Relaxed structures from a DFT study of GeH4 adsorbed on fluorinated monoclinic HfO2(-111), with 18.3 F per nm²

They can include metastable forms and reference structures, such as a clean host or a free molecule. Learned potentials proposed many of the starting structures, and made any amorphous part.

A slab (F48GeH4Hf36O48), relaxed in r2SCAN+rVV10 with the first 48 atoms held:
137
Lattice="11.8704 0 0 -4.9449 11.0328 0 0 0 28" pbc="T T F"
F 9.338 1.95 5.002
F 3.736 5.632 5
F -1.868 9.308 5
F 6.496 1.331 5.55
F 0.893 5.012 5.549
F 7.156 8.689 5.55
F 2.478 2.905 5.79
F 8.741 6.584 5.793
F 3.136 10.257 5.793
F -0.059 2.375 5.91
F 6.208 6.051 5.912
F 0.603 9.726 5.913
F 7.902 3.656 6.112
F 2.297 7.333 6.113
F -3.308 11.009 6.113
F 10.588 0.273 6.436
F 4.982 3.952 6.436
F -0.624 7.63 6.437
O 4.238 0.622 6.831
Hf 9.644 2.478 6.787
O -1.368 4.301 6.831
Hf 4.039 6.155 6.787
O 4.898 7.978 6.832
Hf -1.566 9.832 6.787
Hf 6.326 0.195 7.047
Hf 0.721 3.875 7.045
Hf 6.986 7.552 7.046
Hf 3.796 2.488 7.232
Hf -1.809 6.166 7.234
Hf 4.457 9.844 7.234
F 8.348 0.873 7.5
F 2.743 4.551 7.499
F -2.862 8.229 7.502
Hf 0.484 0.349 7.714
Hf 6.749 4.027 7.713
Hf 1.143 7.705 7.713
F 1.806 2.053 7.871
O 5.873 2.157 7.941
F 8.072 5.729 7.873
O 0.267 5.835 7.941
F 2.467 9.407 7.875
O 6.533 9.512 7.942
O -0.677 2.062 8.205
O 5.588 5.74 8.205
O -0.017 9.419 8.206
O 8.494 3.226 8.455
O 2.889 6.904 8.455
O -2.716 10.583 8.455
O 3.812 2.91 9.169
O -1.794 6.595 9.168
O 4.472 10.268 9.181
O 6.609 0.204 9.492
O 0.995 3.877 9.471
O 7.258 7.563 9.482
O 0.21 0.251 9.818
O 6.478 3.925 9.816
O 0.871 7.608 9.814
Hf 5.504 1.972 10.091
Hf -0.102 5.649 10.085
Hf 6.16 9.331 10.104
O 4.211 0.42 10.266
Hf -0.292 2.312 10.294
O -1.397 4.097 10.255
Hf 5.972 5.99 10.294
O 4.87 7.775 10.281
Hf 0.371 9.669 10.299
O 9.632 1.685 10.54
Hf 8.532 3.473 10.509
O 4.025 5.359 10.526
Hf 2.922 7.142 10.51
O -1.575 9.041 10.538
Hf -2.679 10.826 10.514
Hf 8.353 0.125 10.738
Hf 2.739 3.808 10.709
Hf -2.865 7.487 10.712
O 1.762 1.853 10.983
O 8.021 5.532 10.98
O 2.428 9.2 10.992
O 1.633 5.576 11.322
O -3.961 9.261 11.336
O 7.249 1.9 11.351
O 4.432 2.868 11.633
O -1.176 6.534 11.632
O 5.089 10.215 11.675
O -0.252 2.583 12.344
O 5.994 6.219 12.35
O 0.409 9.924 12.35
O 2.646 0.053 12.61
O 8.918 3.744 12.595
O 3.284 7.357 12.605
O 2.369 3.631 12.85
O -3.234 7.293 12.847
F 0.165 0.075 12.925
F 6.436 3.727 12.941
F 0.818 7.409 12.931
O 3.026 10.963 12.886
Hf 1.492 1.77 13.078
Hf 7.753 5.44 13.082
Hf 2.149 9.102 13.079
F 5.483 1.238 13.315
F -0.107 4.906 13.319
F 6.184 8.55 13.308
Hf 4.436 3.293 13.577
Hf -1.165 6.958 13.571
Hf 5.128 10.644 13.629
Hf 7.525 1.908 13.716
Hf 1.923 5.594 13.747
Hf -3.666 9.256 13.753
O 9.61 1.495 13.897
O -1.573 8.834 13.931
Hf -1.41 3.317 14.023
O 4.003 5.161 13.981
Hf 4.859 6.98 14.028
Hf -0.741 10.666 14.041
F 3.945 9.107 14.307
F 3.238 1.836 14.38
F -2.354 5.496 14.38
F 0.326 2.11 14.684
F 6.607 5.816 14.691
F 1.012 9.485 14.692
F 8.311 3.381 14.89
F 2.7 7.074 14.916
F -2.834 10.718 14.923
F 5.732 2.914 15.03
F 0.159 6.558 15.017
F 6.574 10.165 14.976
F 7.276 0.817 15.239
F 1.744 4.443 15.239
F 8.099 8.078 15.237
F 4.533 0.159 15.824
F -1.115 3.789 15.827
F 5.177 7.52 15.818
H 4.563 10.992 15.916
H 2.991 9.492 17.064
Ge 4.112 10.481 17.304
H 5.329 9.841 17.94
H 8.589 0.684 18.046

A slab (F48GeH4Hf36O48), relaxed in r2SCAN+rVV10 with the first 48 atoms held:
137
Lattice="11.8704 0 0 -4.9449 11.0328 0 0 0 28" pbc="T T F"
F 9.338 1.95 5.002
F 3.736 5.632 5
F -1.868 9.308 5
F 6.496 1.331 5.55
F 0.893 5.012 5.549
F 7.156 8.689 5.55
F 2.478 2.905 5.79
F 8.741 6.584 5.793
F 3.136 10.257 5.793
F -0.059 2.375 5.91
F 6.208 6.051 5.912
F 0.603 9.726 5.913
F 7.902 3.656 6.112
F 2.297 7.333 6.113
F -3.308 11.009 6.113
F 10.588 0.273 6.436
F 4.982 3.952 6.436
F -0.624 7.63 6.437
O 4.238 0.622 6.831
Hf 9.644 2.478 6.787
O -1.368 4.301 6.831
Hf 4.039 6.155 6.787
O 4.898 7.978 6.832
Hf -1.566 9.832 6.787
Hf 6.326 0.195 7.047
Hf 0.721 3.875 7.045
Hf 6.986 7.552 7.046
Hf 3.796 2.488 7.232
Hf -1.809 6.166 7.234
Hf 4.457 9.844 7.234
F 8.348 0.873 7.5
F 2.743 4.551 7.499
F -2.862 8.229 7.502
Hf 0.484 0.349 7.714
Hf 6.749 4.027 7.713
Hf 1.143 7.705 7.713
F 1.806 2.053 7.871
O 5.873 2.157 7.941
F 8.072 5.729 7.873
O 0.267 5.835 7.941
F 2.467 9.407 7.875
O 6.533 9.512 7.942
O -0.677 2.062 8.205
O 5.588 5.74 8.205
O -0.017 9.419 8.206
O 8.494 3.226 8.455
O 2.889 6.904 8.455
O -2.716 10.583 8.455
O 3.813 2.91 9.169
O -1.794 6.595 9.168
O 4.472 10.269 9.181
O 6.609 0.204 9.493
O 0.995 3.877 9.471
O 7.258 7.563 9.482
O 0.21 0.251 9.818
O 6.478 3.925 9.816
O 0.872 7.609 9.815
Hf 5.504 1.972 10.092
Hf -0.102 5.649 10.085
Hf 6.159 9.332 10.104
O 4.211 0.42 10.266
Hf -0.291 2.312 10.294
O -1.398 4.097 10.255
Hf 5.973 5.99 10.294
O 4.87 7.775 10.28
Hf 0.372 9.669 10.299
O 9.633 1.685 10.54
Hf 8.532 3.473 10.508
O 4.025 5.359 10.526
Hf 2.922 7.142 10.51
O -1.575 9.041 10.539
Hf -2.679 10.826 10.514
Hf 8.354 0.125 10.738
Hf 2.739 3.808 10.709
Hf -2.865 7.487 10.712
O 1.762 1.852 10.983
O 8.022 5.532 10.98
O 2.429 9.2 10.992
O 1.632 5.576 11.322
O -3.961 9.261 11.335
O 7.25 1.899 11.351
O 4.433 2.868 11.633
O -1.176 6.534 11.632
O 5.088 10.212 11.675
O -0.251 2.587 12.344
O 5.996 6.221 12.35
O 0.411 9.927 12.35
O 2.645 0.052 12.611
O 8.916 3.741 12.596
O 3.281 7.354 12.605
O 2.37 3.632 12.849
O -3.233 7.295 12.847
F 0.165 0.078 12.92
F 6.437 3.729 12.941
F 0.818 7.412 12.931
O 3.029 10.964 12.889
Hf 1.492 1.771 13.078
Hf 7.753 5.442 13.081
Hf 2.15 9.102 13.079
F 5.486 1.24 13.319
F -0.106 4.909 13.318
F 6.187 8.553 13.313
Hf 4.437 3.295 13.578
Hf -1.165 6.96 13.571
Hf 5.129 10.643 13.63
Hf 7.529 1.912 13.713
Hf 1.925 5.596 13.744
Hf -3.663 9.26 13.75
O 9.613 1.496 13.899
O -1.57 8.836 13.929
Hf -1.409 3.319 14.02
O 4.004 5.162 13.979
Hf 4.86 6.982 14.032
Hf -0.739 10.668 14.043
F 3.946 9.101 14.304
F 3.239 1.836 14.379
F -2.353 5.496 14.378
F 0.326 2.107 14.684
F 6.609 5.818 14.691
F 1.016 9.49 14.693
F 8.313 3.382 14.892
F 2.699 7.074 14.916
F -2.83 10.719 14.924
F 5.728 2.921 15.033
F 0.158 6.56 15.016
F 6.582 10.175 14.975
F 7.28 0.829 15.243
F 1.744 4.444 15.236
F 8.103 8.083 15.236
F 4.535 0.162 15.826
F -1.109 3.794 15.824
F 5.176 7.514 15.822
H 4.485 10.814 15.864
Ge 9.398 0.182 17.351
H 9.367 1.698 17.366
H 3.193 10.597 17.916
H 5.718 10.655 17.97

A slab (F48GeH4Hf36O48), relaxed in r2SCAN+rVV10 with the first 48 atoms held:
137
Lattice="11.8704 0 0 -4.9449 11.0328 0 0 0 28" pbc="T T F"
F 9.338 1.95 5.002
F 3.736 5.632 5
F -1.868 9.308 5
F 6.496 1.331 5.55
F 0.893 5.012 5.549
F 7.156 8.689 5.55
F 2.478 2.905 5.79
F 8.741 6.584 5.793
F 3.136 10.257 5.793
F -0.059 2.375 5.91
F 6.208 6.051 5.912
F 0.603 9.726 5.913
F 7.902 3.656 6.112
F 2.297 7.333 6.113
F -3.308 11.009 6.113
F 10.588 0.273 6.436
F 4.982 3.952 6.436
F -0.624 7.63 6.437
O 4.238 0.622 6.831
Hf 9.644 2.478 6.787
O -1.368 4.301 6.831
Hf 4.039 6.155 6.787
O 4.898 7.978 6.832
Hf -1.566 9.832 6.787
Hf 6.326 0.195 7.047
Hf 0.721 3.875 7.045
Hf 6.986 7.552 7.046
Hf 3.796 2.488 7.232
Hf -1.809 6.166 7.234
Hf 4.457 9.844 7.234
F 8.348 0.873 7.5
F 2.743 4.551 7.499
F -2.862 8.229 7.502
Hf 0.484 0.349 7.714
Hf 6.749 4.027 7.713
Hf 1.143 7.705 7.713
F 1.806 2.053 7.871
O 5.873 2.157 7.941
F 8.072 5.729 7.873
O 0.267 5.835 7.941
F 2.467 9.407 7.875
O 6.533 9.512 7.942
O -0.677 2.062 8.205
O 5.588 5.74 8.205
O -0.017 9.419 8.206
O 8.494 3.226 8.455
O 2.889 6.904 8.455
O -2.716 10.583 8.455
O 3.813 2.91 9.169
O -1.794 6.595 9.168
O 4.472 10.269 9.181
O 6.609 0.204 9.493
O 0.995 3.877 9.471
O 7.258 7.563 9.482
O 0.21 0.251 9.818
O 6.478 3.925 9.816
O 0.872 7.609 9.815
Hf 5.504 1.972 10.092
Hf -0.102 5.649 10.085
Hf 6.159 9.332 10.104
O 4.211 0.42 10.266
Hf -0.291 2.312 10.294
O -1.397 4.097 10.255
Hf 5.973 5.99 10.294
O 4.87 7.775 10.28
Hf 0.372 9.669 10.299
O 9.633 1.685 10.54
Hf 8.532 3.473 10.508
O 4.025 5.359 10.526
Hf 2.922 7.142 10.51
O -1.575 9.041 10.539
Hf -2.679 10.826 10.514
Hf 8.354 0.125 10.738
Hf 2.739 3.808 10.709
Hf -2.865 7.487 10.712
O 1.762 1.852 10.983
O 8.022 5.532 10.98
O 2.429 9.2 10.992
O 1.633 5.576 11.322
O -3.961 9.261 11.335
O 7.25 1.899 11.351
O 4.433 2.868 11.633
O -1.176 6.534 11.632
O 5.088 10.212 11.675
O -0.251 2.587 12.344
O 5.996 6.221 12.35
O 0.411 9.927 12.35
O 2.645 0.052 12.611
O 8.916 3.741 12.596
O 3.282 7.355 12.605
O 2.37 3.631 12.849
O -3.233 7.295 12.847
F 0.165 0.078 12.92
F 6.437 3.729 12.941
F 0.818 7.412 12.931
O 3.029 10.964 12.889
Hf 1.492 1.771 13.078
Hf 7.753 5.442 13.081
Hf 2.15 9.102 13.079
F 5.486 1.24 13.319
F -0.106 4.909 13.318
F 6.187 8.553 13.313
Hf 4.437 3.294 13.577
Hf -1.165 6.96 13.571
Hf 5.129 10.643 13.63
Hf 7.529 1.912 13.713
Hf 1.925 5.596 13.744
Hf -3.663 9.26 13.75
O 9.614 1.496 13.9
O -1.57 8.836 13.93
Hf -1.408 3.319 14.02
O 4.004 5.162 13.979
Hf 4.859 6.982 14.032
Hf -0.739 10.668 14.043
F 3.946 9.101 14.305
F 3.239 1.836 14.379
F -2.354 5.497 14.378
F 0.325 2.107 14.684
F 6.609 5.818 14.691
F 1.016 9.49 14.693
F 8.314 3.382 14.893
F 2.699 7.073 14.916
F -2.83 10.72 14.924
F 5.729 2.922 15.033
F 0.159 6.559 15.016
F 6.582 10.175 14.975
F 7.281 0.83 15.243
F 1.745 4.443 15.236
F 8.102 8.083 15.236
F 4.535 0.162 15.826
F -1.106 3.797 15.823
F 5.176 7.513 15.822
H 4.483 10.805 15.871
Ge 9.412 0.209 17.349
H 9.397 1.725 17.332
H 3.204 10.65 17.938
H 5.73 10.682 17.971

A slab (F48GeH4Hf36O48), relaxed in r2SCAN+rVV10 with the first 48 atoms held:
137
Lattice="11.8704 0 0 -4.9449 11.0328 0 0 0 28" pbc="T T F"
F 9.338 1.95 5.002
F 3.736 5.632 5
F -1.868 9.308 5
F 6.496 1.331 5.55
F 0.893 5.012 5.549
F 7.156 8.689 5.55
F 2.478 2.905 5.79
F 8.741 6.584 5.793
F 3.136 10.257 5.793
F -0.059 2.375 5.91
F 6.208 6.051 5.912
F 0.603 9.726 5.913
F 7.902 3.656 6.112
F 2.297 7.333 6.113
F -3.308 11.009 6.113
F 10.588 0.273 6.436
F 4.982 3.952 6.436
F -0.624 7.63 6.437
O 4.238 0.622 6.831
Hf 9.644 2.478 6.787
O -1.368 4.301 6.831
Hf 4.039 6.155 6.787
O 4.898 7.978 6.832
Hf -1.566 9.832 6.787
Hf 6.326 0.195 7.047
Hf 0.721 3.875 7.045
Hf 6.986 7.552 7.046
Hf 3.796 2.488 7.232
Hf -1.809 6.166 7.234
Hf 4.457 9.844 7.234
F 8.348 0.873 7.5
F 2.743 4.551 7.499
F -2.862 8.229 7.502
Hf 0.484 0.349 7.714
Hf 6.749 4.027 7.713
Hf 1.143 7.705 7.713
F 1.806 2.053 7.871
O 5.873 2.157 7.941
F 8.072 5.729 7.873
O 0.267 5.835 7.941
F 2.467 9.407 7.875
O 6.533 9.512 7.942
O -0.677 2.062 8.205
O 5.588 5.74 8.205
O -0.017 9.419 8.206
O 8.494 3.226 8.455
O 2.889 6.904 8.455
O -2.716 10.583 8.455
O 3.811 2.913 9.18
O -1.792 6.588 9.17
O 4.472 10.274 9.168
O 6.597 0.208 9.482
O 1.004 3.881 9.492
O 7.26 7.554 9.472
O 0.212 0.253 9.816
O 6.475 3.929 9.817
O 0.873 7.602 9.816
Hf 5.499 1.976 10.103
Hf -0.101 5.65 10.092
Hf 6.163 9.326 10.085
O 4.21 0.42 10.281
Hf -0.289 2.314 10.299
O -1.394 4.098 10.265
Hf 5.974 5.99 10.294
O 4.868 7.775 10.255
Hf 0.367 9.668 10.295
O 9.635 1.686 10.539
Hf 8.531 3.471 10.514
O 4.027 5.362 10.54
Hf 2.927 7.15 10.508
O -1.58 9.037 10.526
Hf -2.683 10.82 10.511
Hf 8.346 0.132 10.711
Hf 2.749 3.802 10.737
Hf -2.866 7.486 10.71
O 1.769 1.845 10.992
O 8.028 5.53 10.984
O 2.417 9.21 10.98
O 7.249 1.906 11.335
O -3.973 9.254 11.323
O 1.645 5.577 11.351
O -1.172 6.545 11.634
O 5.089 10.212 11.632
O 4.428 2.857 11.674
O -0.25 2.572 12.349
O 6.015 6.264 12.344
O 0.39 9.899 12.35
O 2.621 0 12.605
O 8.91 3.729 12.611
O 3.311 7.419 12.596
O -3.235 7.309 12.85
O 3.032 10.972 12.846
F 0.157 0.057 12.931
O 2.368 3.609 12.888
F 6.43 3.755 12.919
F 0.832 7.406 12.942
Hf 1.49 1.747 13.079
Hf 7.758 5.448 13.078
Hf 2.148 9.12 13.081
F 5.526 1.197 13.312
F -0.119 4.918 13.319
F 6.159 8.586 13.318
Hf 4.469 3.288 13.629
Hf -1.168 6.972 13.578
Hf 5.1 10.637 13.571
Hf 7.547 1.905 13.75
Hf 1.924 5.589 13.712
Hf -3.681 9.274 13.745
O 9.64 1.481 13.93
O 4.008 5.173 13.897
Hf -1.399 3.313 14.043
Hf 4.856 6.996 14.02
O -1.601 8.84 13.979
Hf -0.746 10.66 14.032
F 3.285 1.747 14.305
F -2.366 5.513 14.379
F 3.911 9.174 14.379
F 0.355 2.134 14.693
F 6.59 5.784 14.684
F 1.004 9.495 14.691
F 8.38 3.364 14.924
F 2.709 7.058 14.893
F -2.906 10.75 14.917
F 5.921 2.819 14.974
F 0.123 6.599 15.034
F 6.424 10.237 15.017
F 7.442 0.727 15.236
F 1.674 4.506 15.241
F 8.009 8.12 15.237
F 4.516 0.159 15.822
F -1.07 3.839 15.826
F 5.157 7.472 15.824
H 3.829 3.46 15.867
Ge 3.787 3.874 17.35
H 3.753 5.389 17.351
H 2.525 3.257 17.913
H 5.05 3.321 17.98
